Relaxed structures: C2/m TiO(20-1) on Fm-3m Al(100)

1 cell of TiO(20-1) on 3 of Al(100), with [010] along [001]; the film is strained by −3.6% and −4.9% in the plane and +2.5% along its normal. The learned potential PET-MAD placed the film on the substrate, for up to three pairs of terminations. DFT then relaxed up to 6 Å on each side of the interface, with the rest of the substrate held and the rest of the film rigid, and the same atoms of each slab alone.

The interface (18 Al, 15 O and 15 Ti atoms), relaxed in r2SCAN+rVV10:
48
Lattice="2.8127 2.8127 0 -5.6254 2.8127 0 0 0 36" pbc="T T F"
Al -1.409 1.403 6.501
Al -4.221 4.216 6.501
Al -1.409 4.216 6.501
Al -2.815 2.811 8.53
Al -0.002 2.811 8.53
Al 2.81 2.811 8.53
Al -1.407 1.406 10.544
Al 1.406 1.406 10.544
Al -1.407 4.219 10.544
Al -0.002 0.001 12.598
Al -2.812 2.802 12.58
Al -0.001 2.822 12.58
Al -1.399 1.4 14.606
Al 1.404 1.41 14.641
Al -1.414 4.225 14.602
Al -2.799 2.802 16.629
Al -0.012 2.828 16.655
Al -0.007 0.01 16.818
Ti -1.414 1.416 18.805
Ti 1.39 1.426 18.801
Ti -1.396 4.213 18.76
O -2.816 2.82 19.232
O -0.003 2.815 19.16
Ti -0.067 0.07 21.016
O -4.165 4.167 21.039
O -1.383 1.385 21.086
O -1.438 4.254 21.072
Ti -2.71 2.714 21.268
O -2.778 5.593 23.136
Ti -1.419 1.422 23.173
Ti -4.088 4.091 23.233
Ti -1.351 4.167 23.212
O 0.082 2.734 23.28
Ti -2.779 2.781 25.233
O -1.308 1.317 25.305
O -4.139 4.132 25.312
O -1.335 4.149 25.306
Ti 0.14 2.682 25.406
Ti -1.334 1.334 27.442
O -2.755 2.761 27.352
Ti -1.247 4.067 27.431
Ti -4.198 4.201 27.442
O -2.705 5.521 27.434
Ti -2.642 5.459 29.431
Ti 0.01 2.807 29.451
O -1.321 4.139 29.479
O -1.265 1.266 29.584
O -4.15 4.156 29.577

The strained slab of C2/m TiO(20-1) alone (15 O and 15 Ti atoms), relaxed in r2SCAN+rVV10:
30
Lattice="2.8127 2.8127 0 -5.6254 2.8127 0 0 0 24" pbc="T T F"
O 0.011 2.802 6.507
O -2.836 2.837 6.598
Ti -1.375 1.375 6.996
Ti 1.378 1.435 7.003
Ti -1.44 4.252 6.952
Ti -0.055 0.056 8.811
Ti -2.777 2.778 8.815
O -1.417 1.417 8.987
O -1.389 4.203 8.993
O -4.218 4.218 9.063
Ti -1.472 1.473 11.04
O -5.624 2.812 10.966
O 0.044 2.77 11.144
Ti -4.127 4.127 11.138
Ti -1.383 4.195 11.094
Ti -2.822 2.823 13.097
O -1.351 1.359 13.17
O -4.182 4.174 13.177
O -1.378 4.191 13.171
Ti 0.097 2.724 13.271
O -2.798 2.803 15.217
Ti -1.378 1.376 15.307
Ti 1.384 1.43 15.306
Ti -1.291 4.109 15.295
O -2.749 5.563 15.299
Ti -0.033 2.849 17.316
O -1.365 4.181 17.344
Ti -2.685 5.501 17.295
O -1.308 1.308 17.449
O -4.194 4.197 17.442

The interface (18 Al, 15 O and 15 Ti atoms), relaxed in r2SCAN+rVV10:
48
Lattice="2.8127 2.8127 0 -5.6254 2.8127 0 0 0 38.4" pbc="T T F"
Al -1.409 1.403 7.409
Al -4.221 4.216 7.409
Al -1.409 4.216 7.409
Al -2.815 2.811 9.438
Al -0.002 2.811 9.438
Al 2.81 2.811 9.438
Al -1.407 1.406 11.453
Al 1.406 1.406 11.453
Al -1.407 4.219 11.453
Al -5.616 2.817 13.495
Al -2.812 2.812 13.488
Al -0.008 2.816 13.491
Al -1.394 1.403 15.49
Al 1.396 1.42 15.508
Al -1.403 4.224 15.541
Al -2.8 2.811 17.502
Al -0.018 0.021 17.571
Al 0.032 2.795 17.562
Ti -1.467 1.48 19.697
Ti -4.105 4.11 19.817
O -0.09 0.097 20.341
O 0.111 2.712 20.354
O -2.781 2.79 20.395
O -1.41 1.42 22.244
Ti -0.002 0.01 22.347
Ti 0.059 2.764 22.32
Ti -2.87 2.881 22.286
O -1.39 4.213 22.446
Ti 1.367 1.457 24.319
O 0.033 2.789 24.443
O -2.795 2.805 24.451
O -2.762 5.586 24.462
Ti -1.297 4.121 24.572
Ti 0.015 2.812 26.527
O -4.166 4.181 26.487
O -1.319 1.333 26.585
Ti -2.749 2.755 26.55
Ti -2.686 5.513 26.565
O 0.098 2.725 28.606
O -2.769 2.78 28.629
O -2.735 5.558 28.636
Ti -1.291 1.302 28.737
Ti -1.364 4.187 28.747
Ti -2.762 5.584 30.617
Ti -2.728 2.739 30.672
Ti 0.079 2.733 30.66
O -1.314 4.14 31.035
O -4.168 4.178 31.089

The strained slab of C2/m TiO(20-1) alone (15 O and 15 Ti atoms), relaxed in r2SCAN+rVV10:
30
Lattice="2.8127 2.8127 0 -5.6254 2.8127 0 0 0 24" pbc="T T F"
O -0.102 0.12 6.514
O 0.021 2.809 6.525
O -2.834 2.853 6.579
Ti -1.53 1.547 6.683
Ti -4.153 4.172 6.663
Ti -2.913 2.931 8.64
Ti -0.004 0.021 8.678
O -1.443 1.461 8.693
Ti 0.075 2.755 8.666
O -1.387 4.217 8.819
Ti 1.357 1.474 10.714
O -2.821 2.839 10.806
O 0.023 2.807 10.806
O -2.764 5.594 10.796
Ti -1.304 4.135 10.967
Ti -2.774 2.786 12.918
Ti -0.009 2.843 12.894
O -4.19 4.212 12.854
Ti -2.71 5.545 12.933
O -1.343 1.364 12.953
O -2.793 2.812 14.997
O 0.074 2.756 14.973
O -2.759 5.589 15.003
Ti -1.315 1.334 15.105
Ti -1.388 4.218 15.114
Ti -5.598 2.803 16.984
Ti -2.752 2.77 17.04
Ti 0.055 2.765 17.027
O -1.338 4.172 17.402
O -4.192 4.209 17.456
